Relaxed point defects in NaZr5N7 (Cmcm)

Each is one defect in a periodic cell, named by the atoms that it adds and removes. Nearby atoms may have rearranged, and its site needn't be the most stable one. Unless it was free, the lattice is the bulk crystal's, which may come from another functional.

One N vacancy (N69Na10Zr50, charge +3), loosely relaxed in r2SCAN:
129
Lattice="-8.0423 -5.3624 0 8.0423 -5.3624 0 0 0 19.7958" pbc="T T T"
Zr 0 -10.722 0.002
N -1.607 -9.298 0.629
N 1.611 -9.299 0.629
N -3.229 -3.932 0.618
N 3.234 -3.933 0.618
N 0.001 -3.992 0.765
Zr -1.643 -2.476 1.547
Zr 1.644 -2.476 1.547
Zr -3.214 -7.904 1.575
Zr 0.001 -7.896 1.57
Zr 3.215 -7.905 1.576
N -4.807 -6.448 1.984
N -1.586 -6.437 1.971
N 1.588 -6.436 1.97
N 4.808 -6.448 1.984
N 0.001 -1.074 1.974
Zr 0.001 -4.896 2.728
Zr -6.433 -5.06 3.168
Zr -3.19 -5.07 3.165
Zr 3.192 -5.069 3.165
Zr 6.435 -5.061 3.168
N -4.811 -3.706 3.239
N -1.577 -3.695 3.213
N 1.577 -3.695 3.213
N 4.811 -3.706 3.239
N -0.001 -9.033 3.255
Na -1.743 -7.873 4.95
Na 1.741 -7.872 4.95
N -6.396 -5.899 4.946
N -3.017 -5.914 4.946
N 3.018 -5.913 4.946
N 6.395 -5.899 4.946
Na -3.247 -2.291 4.946
Na -0.001 -2.331 4.941
Na 3.244 -2.292 4.946
N 0 -9.035 6.639
Zr -6.433 -5.062 6.727
Zr -3.188 -5.07 6.729
Zr 3.191 -5.069 6.729
Zr 6.435 -5.062 6.727
N -4.811 -3.707 6.655
N -1.576 -3.695 6.682
N 1.576 -3.695 6.682
N 4.811 -3.707 6.656
Zr 0 -4.901 7.16
N -4.804 -6.447 7.909
N -1.586 -6.437 7.924
N 1.587 -6.436 7.925
N 4.806 -6.447 7.909
N 0.001 -1.076 7.921
Zr -3.213 -7.904 8.319
Zr 0.001 -7.897 8.323
Zr 3.214 -7.904 8.319
Zr -1.646 -2.474 8.347
Zr 1.647 -2.473 8.346
N 0.002 -3.996 9.123
N -1.607 -9.3 9.266
N 1.611 -9.3 9.266
N -3.23 -3.932 9.276
N 3.234 -3.933 9.276
Zr 0.001 -10.722 9.893
Zr -4.826 -5.346 9.906
Zr 4.828 -5.346 9.905
Zr -1.648 -5.4 9.974
Zr 1.65 -5.4 9.973
N -3.215 -6.793 10.512
N 0 -6.8 10.536
N 3.216 -6.793 10.513
N -1.601 -1.455 10.486
N 1.602 -1.456 10.485
Zr -1.601 -8.212 11.501
Zr 1.601 -8.211 11.5
Zr -3.223 -2.837 11.479
Zr 0 -2.813 11.488
Zr 3.223 -2.837 11.479
N 0.001 -9.649 11.873
N -4.826 -4.283 11.868
N -1.597 -4.274 11.851
N 1.6 -4.274 11.851
N 4.828 -4.283 11.868
N -4.824 -7.025 13.123
N -1.609 -7.025 13.134
N 1.614 -7.025 13.134
N 4.829 -7.026 13.124
Zr -6.43 -5.662 13.081
Zr -3.22 -5.661 13.084
Zr 0.002 -5.662 13.081
Zr 3.222 -5.662 13.084
Zr 6.433 -5.662 13.081
N 0.002 -1.675 13.126
Na -3.211 -8.404 14.845
Na 0.002 -8.406 14.845
Na 3.216 -8.404 14.845
N -6.433 -4.813 14.845
N -3.218 -4.803 14.845
N 0.003 -4.807 14.846
N 3.224 -4.803 14.845
N 6.438 -4.813 14.846
Na -1.606 -3.046 14.847
Na 1.61 -3.046 14.847
N -4.824 -7.025 16.568
N -1.609 -7.025 16.557
N 1.614 -7.025 16.557
N 4.828 -7.025 16.567
Zr -6.43 -5.661 16.609
Zr -3.219 -5.661 16.606
Zr 0.001 -5.662 16.61
Zr 3.223 -5.661 16.606
Zr 6.433 -5.661 16.61
N 0.002 -1.674 16.566
N 0.001 -9.648 17.818
N -4.826 -4.282 17.824
N -1.598 -4.273 17.84
N 1.601 -4.273 17.84
N 4.828 -4.282 17.823
Zr -1.6 -8.212 18.189
Zr 1.601 -8.211 18.19
Zr -3.224 -2.835 18.212
Zr 0 -2.814 18.203
Zr 3.223 -2.835 18.212
N -3.214 -6.79 19.179
N 0 -6.801 19.152
N 3.214 -6.79 19.178
N -1.601 -1.454 19.205
N 1.602 -1.454 19.206
Zr -1.644 -5.399 19.719
Zr 1.645 -5.398 19.72
Zr -4.826 -5.345 19.785
Zr 4.828 -5.345 19.785

One N vacancy (N69Na10Zr50, charge -3), loosely relaxed in r2SCAN:
129
Lattice="-8.0423 -5.3624 0 8.0423 -5.3624 0 0 0 19.7958" pbc="T T T"
Zr -4.822 -5.361 0.009
Zr 4.829 -5.363 0.008
N -1.607 -9.279 0.637
N 1.61 -9.282 0.641
N 0.002 -3.909 0.641
N -3.204 -3.908 0.651
N 3.209 -3.906 0.651
Zr -1.675 -2.618 1.537
Zr 1.678 -2.622 1.536
Zr 0.003 -7.957 1.571
Zr -3.192 -7.908 1.565
Zr 3.197 -7.911 1.562
N -4.827 -6.428 1.984
N -1.606 -6.43 1.982
N 1.61 -6.43 1.982
N 4.83 -6.426 1.987
N 0.001 -9.126 3.213
Zr -6.375 -5.065 3.194
Zr -3.196 -5.087 3.176
Zr 0.002 -5.078 3.159
Zr 3.199 -5.089 3.174
Zr 6.377 -5.063 3.197
N -1.605 -3.68 3.241
N 1.608 -3.681 3.241
N -4.814 -3.692 3.252
N 4.816 -3.691 3.252
N 0.001 -5.907 4.939
Na -1.609 -7.681 5.008
Na 1.609 -7.683 5.003
N -6.429 -5.918 4.959
N -3.212 -5.909 4.953
N 3.214 -5.909 4.952
N 6.431 -5.919 4.961
Na -3.219 -2.335 4.97
Na 0.001 -2.333 5.019
Na 3.221 -2.335 4.969
N 0.001 -9.051 6.652
Zr -6.433 -5.077 6.749
Zr -3.217 -5.074 6.748
Zr 0.001 -5.078 6.74
Zr 3.22 -5.074 6.747
N -4.825 -3.691 6.655
N -1.607 -3.694 6.656
N 1.608 -3.693 6.655
N 4.826 -3.691 6.655
Zr 6.436 -5.077 6.751
N -4.824 -6.419 7.92
N -1.607 -6.42 7.916
N 1.609 -6.42 7.915
N 4.826 -6.419 7.92
N 0.001 -1.056 7.918
Zr -3.215 -7.923 8.338
Zr 0.003 -7.924 8.337
Zr 3.219 -7.923 8.337
Zr -1.606 -2.563 8.338
Zr 1.61 -2.563 8.337
N -1.606 -9.272 9.249
N 1.61 -9.272 9.249
N -3.215 -3.908 9.248
N 3.218 -3.908 9.248
N 0.002 -3.909 9.25
Zr -8.04 -5.361 9.899
Zr -4.823 -5.361 9.897
Zr -1.608 -5.361 9.896
Zr 1.611 -5.361 9.896
Zr 4.827 -5.36 9.897
N -3.215 -6.815 10.542
N 0.002 -6.813 10.542
N 3.219 -6.815 10.542
N -1.607 -1.451 10.543
N 1.611 -1.452 10.543
Zr -1.607 -8.16 11.456
Zr 1.61 -8.159 11.456
Zr -3.216 -2.798 11.457
Zr 0.001 -2.798 11.456
Zr 3.219 -2.799 11.457
N 0.003 -9.665 11.875
N -4.823 -4.302 11.875
N -1.606 -4.303 11.873
N 1.611 -4.303 11.873
N 4.828 -4.303 11.875
Zr -6.431 -5.647 13.047
Zr -3.214 -5.645 13.049
Zr 0.002 -5.646 13.046
Zr 3.22 -5.646 13.048
Zr 6.437 -5.647 13.047
N -4.822 -7.03 13.138
N -1.606 -7.03 13.138
N 1.612 -7.03 13.138
N 4.829 -7.03 13.138
N 0.003 -1.668 13.138
Na -3.211 -8.39 14.815
Na 0.003 -8.393 14.81
Na 3.219 -8.391 14.815
N -6.432 -4.812 14.841
N -3.215 -4.81 14.842
N 0.004 -4.81 14.838
N 3.224 -4.81 14.841
N 6.439 -4.811 14.84
Na -1.604 -3.031 14.816
Na 1.612 -3.031 14.816
N -1.606 -7.023 16.549
N 1.614 -7.023 16.548
N -4.824 -7.027 16.552
N 4.832 -7.027 16.552
Zr -6.426 -5.644 16.616
Zr -3.218 -5.637 16.619
Zr 0.002 -5.641 16.614
Zr 3.225 -5.636 16.619
Zr 6.431 -5.642 16.615
N 0.002 -1.664 16.561
N 0.004 -9.671 17.83
N -4.814 -4.296 17.82
N -1.604 -4.293 17.822
N 1.611 -4.293 17.822
N 4.819 -4.297 17.82
Zr -1.617 -8.137 18.227
Zr 1.622 -8.139 18.225
Zr -3.222 -2.802 18.219
Zr 0.003 -2.807 18.228
Zr 3.225 -2.802 18.219
N 0.003 -6.823 19.144
N -3.22 -6.825 19.157
N 3.225 -6.825 19.158
N -1.597 -1.436 19.171
N 1.6 -1.435 19.165
Zr 0.002 -10.686 19.692
Zr -1.588 -5.365 19.784
Zr 1.592 -5.367 19.783

One N vacancy (N69Na10Zr50, charge +1), loosely relaxed in r2SCAN:
129
Lattice="-8.0423 -5.3624 0 8.0423 -5.3624 0 0 0 19.7958" pbc="T T T"
Zr 0.001 -0.03 0.026
N -1.614 -9.282 0.62
N 1.616 -9.285 0.619
N -3.226 -3.92 0.617
N 3.228 -3.92 0.612
Zr -3.195 -7.928 1.59
Zr 0.003 -7.899 1.559
Zr 3.199 -7.926 1.592
Zr -1.663 -2.48 1.594
Zr 1.67 -2.481 1.592
N -4.833 -6.456 1.988
N 4.835 -6.458 1.987
N -1.605 -6.44 1.957
N 1.605 -6.44 1.957
N 0.002 -1.087 1.956
N -0.001 -9.053 3.231
Zr -6.436 -5.054 3.211
Zr -3.212 -5.081 3.161
Zr -0.002 -5.121 3.201
Zr 3.21 -5.08 3.161
Zr 6.435 -5.055 3.209
N -4.826 -3.7 3.247
N -1.581 -3.729 3.173
N 1.577 -3.73 3.171
N 4.823 -3.702 3.247
N -3.208 -5.905 4.937
N 3.206 -5.904 4.937
Na 0 -2.333 4.942
Na -1.612 -7.686 4.989
Na 1.61 -7.686 4.99
N -6.436 -5.919 4.963
N -0.001 -5.927 4.98
N 6.434 -5.919 4.962
Na -3.231 -2.322 4.977
Na 3.229 -2.322 4.977
N -0.001 -9.061 6.667
Zr -6.434 -5.063 6.737
Zr -3.216 -5.061 6.72
Zr 0 -5.052 6.747
Zr 3.217 -5.061 6.72
Zr 6.435 -5.063 6.737
N -4.827 -3.697 6.666
N -1.612 -3.694 6.662
N 1.61 -3.694 6.662
N 4.826 -3.697 6.666
N -4.824 -6.448 7.924
N -1.609 -6.445 7.926
N 1.61 -6.445 7.926
N 4.825 -6.448 7.924
N 0 -1.085 7.93
Zr -3.216 -7.887 8.321
Zr 0.001 -7.886 8.32
Zr 3.217 -7.886 8.321
Zr -1.609 -2.525 8.321
Zr 1.611 -2.525 8.321
N -1.607 -9.293 9.274
N 1.61 -9.293 9.274
N -3.215 -3.929 9.277
N 0.002 -3.934 9.268
N 3.218 -3.929 9.277
Zr 0.001 -10.723 9.897
Zr -4.824 -5.358 9.896
Zr -1.61 -5.361 9.899
Zr 1.611 -5.362 9.899
Zr 4.826 -5.358 9.896
N -3.217 -6.788 10.523
N -0.001 -6.79 10.519
N 3.217 -6.788 10.523
N -1.61 -1.426 10.521
N 1.609 -1.426 10.522
Zr -1.607 -8.194 11.475
Zr 1.608 -8.193 11.475
Zr -3.217 -2.834 11.473
Zr 0 -2.834 11.472
Zr 3.218 -2.834 11.473
N 0.001 -9.635 11.87
N -4.826 -4.273 11.869
N -1.607 -4.273 11.872
N 1.609 -4.272 11.872
N 4.827 -4.273 11.869
N -4.824 -7.025 13.13
N -1.606 -7.022 13.131
N 1.61 -7.022 13.131
N 4.828 -7.025 13.13
Zr -6.432 -5.662 13.056
Zr -3.217 -5.661 13.06
Zr 0.001 -5.657 13.076
Zr 3.219 -5.661 13.061
Zr 6.435 -5.662 13.056
N 0.002 -1.662 13.126
Na -3.217 -8.399 14.818
Na 0.002 -8.398 14.812
Na 3.222 -8.398 14.818
N -6.428 -4.809 14.836
N -3.216 -4.809 14.839
N 3.221 -4.809 14.84
N 6.433 -4.81 14.837
Na -1.608 -3.042 14.803
Na 1.611 -3.042 14.803
N 0.002 -4.811 14.858
N 0.003 -1.668 16.539
N -4.817 -7.025 16.574
N -1.607 -7.021 16.562
N 1.612 -7.02 16.561
N 4.822 -7.026 16.574
Zr -6.424 -5.66 16.59
Zr -3.216 -5.657 16.599
Zr 3.22 -5.657 16.599
Zr 6.428 -5.659 16.593
Zr 0.002 -5.646 16.63
N 0.003 -9.64 17.812
N -4.833 -4.274 17.821
N -1.592 -4.271 17.849
N 1.595 -4.273 17.849
N 4.835 -4.276 17.821
Zr -1.602 -8.229 18.173
Zr 1.603 -8.225 18.173
Zr -3.19 -2.841 18.227
Zr 0.001 -2.803 18.177
Zr 3.192 -2.839 18.229
N -3.205 -6.758 19.183
N -0.002 -6.78 19.178
N 3.208 -6.755 19.184
N -1.606 -1.452 19.176
N 1.607 -1.454 19.181
Zr -1.685 -5.455 19.76
Zr 1.687 -5.456 19.762
Zr -4.847 -5.343 19.779
Zr 4.857 -5.345 19.779

One N vacancy (N69Na10Zr50, charge -1), loosely relaxed in r2SCAN:
129
Lattice="-8.0423 -5.3624 0 8.0423 -5.3624 0 0 0 19.7958" pbc="T T T"
Zr 0.001 -10.718 0.001
N -3.226 -3.913 0.638
N 3.227 -3.913 0.637
N -1.61 -9.276 0.654
N 1.61 -9.276 0.654
N 0 -3.978 0.773
Zr 0.001 -7.931 1.55
Zr -1.656 -2.5 1.54
Zr 1.656 -2.499 1.54
Zr -3.206 -7.943 1.555
Zr 3.206 -7.944 1.555
N -4.812 -6.422 1.991
N -1.59 -6.402 1.978
N 1.59 -6.401 1.977
N 4.811 -6.423 1.99
N 0 -1.05 1.977
Zr -0.001 -4.915 2.711
Zr 3.188 -5.087 3.15
Zr -6.432 -5.071 3.155
Zr -3.187 -5.088 3.15
Zr 6.432 -5.072 3.154
N -4.809 -3.701 3.248
N -1.577 -3.689 3.219
N 1.575 -3.69 3.219
N 4.809 -3.702 3.247
N -0.001 -9.027 3.264
Na -1.747 -7.885 4.95
Na 1.746 -7.884 4.95
N -6.399 -5.895 4.947
N -3.022 -5.914 4.947
N 3.022 -5.914 4.947
N 6.398 -5.895 4.947
Na -3.244 -2.302 4.945
Na -0.001 -2.339 4.941
Na 3.241 -2.303 4.947
N 0 -9.026 6.631
N -4.809 -3.702 6.648
N 4.81 -3.703 6.649
Zr -6.432 -5.072 6.74
Zr -3.187 -5.088 6.745
Zr 3.19 -5.087 6.744
Zr 6.434 -5.073 6.74
N -1.575 -3.689 6.676
N 1.576 -3.69 6.675
Zr 0 -4.915 7.182
N -4.811 -6.422 7.904
N -1.59 -6.402 7.917
N 1.592 -6.401 7.918
N 4.813 -6.423 7.904
N 0.001 -1.051 7.918
Zr -3.205 -7.943 8.34
Zr 0.002 -7.93 8.344
Zr 3.208 -7.944 8.34
Zr -1.654 -2.502 8.355
Zr 1.657 -2.501 8.354
N 0.002 -3.98 9.122
N -1.608 -9.277 9.241
N 1.61 -9.276 9.241
N -3.225 -3.914 9.257
N 3.227 -3.914 9.257
Zr 0.002 -10.72 9.894
Zr -4.833 -5.346 9.908
Zr 4.836 -5.345 9.909
Zr -1.651 -5.388 9.971
Zr 1.652 -5.389 9.97
N -3.21 -6.82 10.539
N 3.214 -6.819 10.539
N -1.604 -1.483 10.51
N 1.607 -1.484 10.51
N 0.002 -6.829 10.557
Zr -1.601 -8.175 11.484
Zr 1.601 -8.175 11.485
Zr -3.223 -2.799 11.464
Zr 0.002 -2.782 11.471
Zr 3.225 -2.799 11.463
N 0.002 -9.676 11.876
N -4.826 -4.311 11.871
N -1.597 -4.302 11.857
N 1.6 -4.303 11.858
N 4.831 -4.312 11.872
N -4.823 -7.031 13.136
N -1.609 -7.03 13.145
N 1.614 -7.031 13.145
N 4.828 -7.031 13.136
Zr -6.43 -5.647 13.066
Zr -3.22 -5.649 13.071
Zr 0.002 -5.649 13.068
Zr 3.224 -5.649 13.071
Zr 6.434 -5.647 13.066
N 0.003 -1.679 13.134
Na -3.211 -8.393 14.844
Na 0.002 -8.395 14.844
Na 3.216 -8.392 14.844
N -6.434 -4.815 14.845
N -3.218 -4.804 14.845
N 0.003 -4.807 14.845
N 3.223 -4.804 14.845
N 6.439 -4.815 14.845
Na -1.606 -3.034 14.845
Na 1.61 -3.034 14.845
N -1.609 -7.03 16.545
N 1.613 -7.031 16.545
N -4.824 -7.03 16.554
N 4.827 -7.031 16.554
Zr -6.431 -5.647 16.624
Zr -3.221 -5.649 16.619
Zr 0.002 -5.648 16.622
Zr 3.223 -5.648 16.62
Zr 6.433 -5.647 16.624
N 0.002 -1.678 16.556
N 0.001 -9.675 17.814
N -4.827 -4.31 17.819
N -1.598 -4.301 17.835
N 1.6 -4.303 17.833
N 4.83 -4.311 17.819
Zr -1.602 -8.175 18.206
Zr 1.601 -8.176 18.205
Zr -3.224 -2.798 18.227
Zr 0.001 -2.78 18.219
Zr 3.224 -2.797 18.228
N 0.002 -6.829 19.133
N -3.211 -6.82 19.152
N 3.212 -6.818 19.152
N -1.605 -1.482 19.18
N 1.606 -1.483 19.181
Zr -1.652 -5.389 19.72
Zr 1.65 -5.389 19.721
Zr -4.834 -5.345 19.782
Zr 4.835 -5.345 19.782

One Zr vacancy (N70Na10Zr49, charge -4, atomic moments summing to 1.3 μB), loosely relaxed in r2SCAN:
129
Lattice="-8.0423 -5.3624 0 8.0423 -5.3624 0 0 0 19.7958" pbc="T T T"
Zr -0.001 -10.679 0.024
Zr -4.83 -5.381 0
Zr -1.598 -5.36 0.032
Zr 1.597 -5.36 0.03
Zr 4.83 -5.383 0
N 0.001 -3.906 0.511
N -1.622 -9.306 0.595
N 1.624 -9.306 0.593
N -3.189 -3.954 0.588
N 3.191 -3.954 0.59
Zr -3.265 -7.914 1.576
Zr 3.267 -7.914 1.576
Zr -1.58 -2.563 1.593
Zr 1.582 -2.564 1.591
Zr 0.001 -7.756 1.657
N -1.716 -6.498 1.88
N 1.716 -6.499 1.878
N -4.845 -6.448 1.912
N 4.845 -6.449 1.91
N 0 -1.066 1.94
Zr -6.401 -5.088 3.14
Zr 6.4 -5.088 3.14
N -0.002 -9.08 3.201
Zr -3.029 -5.039 3.157
Zr 3.024 -5.037 3.157
N 4.797 -3.751 3.208
N -4.801 -3.749 3.209
N -1.767 -3.503 3.28
N 1.758 -3.505 3.28
Na -0.004 -2.503 4.72
Na -1.653 -7.816 4.884
Na 1.641 -7.813 4.882
Na -3.243 -2.309 4.893
Na 3.233 -2.31 4.896
N -6.412 -5.891 4.951
N -3.088 -5.926 4.969
N 3.08 -5.925 4.969
N 6.407 -5.891 4.951
N -0.006 -6.158 5.153
N -0.002 -9.055 6.665
Zr -6.433 -5.089 6.739
Zr -3.202 -5.084 6.742
Zr 3.2 -5.086 6.742
Zr 6.431 -5.09 6.74
N -4.819 -3.702 6.668
N -1.593 -3.682 6.701
N 1.59 -3.682 6.701
N 4.815 -3.702 6.669
Zr -0.001 -4.985 6.922
N -4.821 -6.415 7.933
N 4.819 -6.416 7.933
N -1.605 -6.402 7.954
N 1.602 -6.401 7.954
N -0.001 -1.05 7.952
Zr -3.212 -7.926 8.343
Zr 0 -7.93 8.342
Zr 3.211 -7.926 8.344
Zr -1.62 -2.533 8.373
Zr 1.62 -2.533 8.373
N -1.611 -9.26 9.27
N 1.609 -9.26 9.27
N -3.223 -3.896 9.28
N -0.001 -3.916 9.253
N 3.221 -3.896 9.281
Zr 0 -10.709 9.91
Zr -1.622 -5.361 9.932
Zr 1.62 -5.361 9.932
Zr -4.825 -5.348 9.914
Zr 4.825 -5.348 9.914
N -3.217 -6.807 10.562
N 0 -6.804 10.566
N 3.217 -6.807 10.561
N -1.61 -1.45 10.551
N 1.61 -1.451 10.551
Zr -1.607 -8.158 11.481
Zr 1.604 -8.158 11.48
Zr -3.221 -2.792 11.477
Zr -0.001 -2.79 11.479
Zr 3.219 -2.791 11.476
N 0.001 -9.656 11.89
N -4.828 -4.295 11.888
N -1.607 -4.293 11.892
N 1.607 -4.293 11.891
N 4.828 -4.296 11.888
Zr -6.433 -5.637 13.071
Zr -3.218 -5.641 13.069
Zr 0 -5.642 13.067
Zr 3.218 -5.641 13.069
Zr 6.433 -5.637 13.071
N 0.001 -1.661 13.15
N -4.825 -7.024 13.153
N -1.609 -7.025 13.156
N 1.61 -7.025 13.156
N 4.826 -7.024 13.154
N -6.432 -4.801 14.848
N -3.214 -4.809 14.85
N 0.001 -4.805 14.846
N 3.217 -4.809 14.85
N 6.434 -4.802 14.848
Na -3.219 -8.397 14.859
Na 0.001 -8.394 14.867
Na 3.221 -8.397 14.858
Na -1.608 -3.032 14.852
Na 1.61 -3.032 14.853
N -4.827 -7.031 16.525
N 4.83 -7.031 16.525
N 0.001 -1.654 16.525
N -1.601 -7.024 16.558
N 1.603 -7.024 16.558
Zr -6.434 -5.663 16.628
Zr -3.216 -5.665 16.628
Zr 3.217 -5.665 16.628
Zr 6.435 -5.663 16.629
Zr 0 -5.647 16.624
N 0 -9.622 17.806
N -4.823 -4.266 17.787
N -1.608 -4.274 17.78
N 1.609 -4.275 17.78
N 4.823 -4.266 17.787
Zr -1.618 -8.195 18.226
Zr 1.618 -8.196 18.225
Zr -3.207 -2.832 18.195
Zr 0.001 -2.824 18.212
Zr 3.208 -2.831 18.195
N -3.24 -6.803 19.114
N 3.238 -6.801 19.112
N -1.609 -1.405 19.092
N 1.61 -1.404 19.093
N -0.001 -6.801 19.189

One Zr vacancy (N70Na10Zr49, charge -5, atomic moments summing to 0.7 μB), loosely relaxed in r2SCAN:
129
Lattice="-8.0423 -5.3624 0 8.0423 -5.3624 0 0 0 19.7958" pbc="T T T"
Zr 0 -10.663 0.034
Zr -4.83 -5.375 0.005
Zr -1.599 -5.354 0.034
Zr 1.599 -5.355 0.032
Zr 4.83 -5.375 0.005
N 0.001 -3.901 0.507
N -1.622 -9.297 0.595
N 1.625 -9.298 0.594
N -3.191 -3.946 0.578
N 3.193 -3.946 0.58
Zr -3.27 -7.916 1.589
Zr 3.272 -7.917 1.59
Zr -1.582 -2.551 1.588
Zr 1.584 -2.553 1.588
Zr 0.001 -7.737 1.69
N -1.724 -6.492 1.874
N 1.724 -6.493 1.874
N -4.842 -6.441 1.906
N 4.841 -6.44 1.904
N -0.001 -1.058 1.939
N -0.001 -9.079 3.214
Zr -6.397 -5.089 3.16
Zr 6.399 -5.089 3.159
Zr -3.013 -5.045 3.179
Zr 3.012 -5.042 3.177
N -4.799 -3.754 3.213
N 4.797 -3.754 3.214
N -1.792 -3.473 3.272
N 1.781 -3.478 3.272
Na -0.005 -2.568 4.713
Na -1.583 -7.763 4.94
Na 1.548 -7.745 4.936
Na -3.255 -2.323 4.919
Na 3.239 -2.325 4.921
N -6.418 -5.905 4.957
N -3.103 -5.929 4.976
N 3.089 -5.926 4.976
N 6.412 -5.904 4.957
N -0.033 -6.02 5.06
N 0 -9.087 6.677
Zr -6.433 -5.106 6.746
Zr -3.207 -5.088 6.747
Zr 3.207 -5.087 6.746
Zr 6.434 -5.107 6.747
N -4.828 -3.71 6.677
N -1.623 -3.697 6.702
N 1.621 -3.697 6.699
N 4.828 -3.709 6.676
Zr -0.002 -5.064 6.769
N -4.824 -6.427 7.945
N 4.823 -6.427 7.946
N -1.618 -6.423 7.968
N 1.615 -6.423 7.965
N -0.001 -1.063 7.957
Zr -3.215 -7.932 8.346
Zr 0.001 -7.923 8.323
Zr 3.217 -7.932 8.345
Zr -1.606 -2.565 8.363
Zr 1.609 -2.565 8.36
N -1.606 -9.266 9.277
N 1.606 -9.266 9.277
N -3.223 -3.903 9.286
N 0 -3.898 9.299
N 3.222 -3.903 9.285
Zr 0 -10.717 9.91
Zr -4.821 -5.361 9.913
Zr -1.609 -5.362 9.914
Zr 1.609 -5.363 9.914
Zr 4.822 -5.362 9.913
N -3.22 -6.811 10.57
N 0 -6.808 10.568
N 3.222 -6.811 10.569
N -1.609 -1.444 10.568
N 1.61 -1.444 10.568
Zr -1.607 -8.157 11.47
Zr 1.607 -8.156 11.469
Zr -3.219 -2.798 11.476
Zr 0 -2.798 11.477
Zr 3.219 -2.798 11.476
N 0.001 -9.661 11.893
N -4.825 -4.301 11.893
N -1.608 -4.299 11.901
N 1.61 -4.299 11.899
N 4.826 -4.301 11.893
Zr -6.433 -5.64 13.062
Zr -3.216 -5.645 13.061
Zr 0.001 -5.647 13.059
Zr 3.218 -5.646 13.061
Zr 6.435 -5.64 13.062
N -4.824 -7.029 13.156
N -1.607 -7.031 13.155
N 1.61 -7.031 13.155
N 4.827 -7.029 13.156
N 0.002 -1.663 13.156
Na -3.22 -8.397 14.838
Na 3.222 -8.397 14.838
N -6.431 -4.8 14.844
N -3.212 -4.811 14.845
N 0.002 -4.806 14.842
N 3.215 -4.811 14.846
N 6.434 -4.8 14.844
Na -1.608 -3.029 14.834
Na 1.611 -3.029 14.834
Na 0.001 -8.394 14.851
N -4.827 -7.026 16.52
N 4.83 -7.026 16.52
N 0.001 -1.649 16.522
N -1.6 -7.021 16.557
N 1.603 -7.021 16.557
Zr -6.434 -5.656 16.625
Zr -3.216 -5.66 16.624
Zr 3.217 -5.66 16.625
Zr 6.435 -5.656 16.625
Zr 0 -5.641 16.621
N 0 -9.615 17.806
N -4.823 -4.259 17.782
N -1.607 -4.267 17.776
N 1.608 -4.268 17.776
N 4.824 -4.258 17.782
Zr -1.618 -8.188 18.229
Zr 1.619 -8.188 18.228
Zr -3.208 -2.825 18.194
Zr 0.001 -2.815 18.211
Zr 3.21 -2.824 18.194
N -3.241 -6.797 19.108
N 3.24 -6.794 19.107
N -1.61 -1.396 19.09
N 1.61 -1.396 19.09
N -0.001 -6.796 19.193
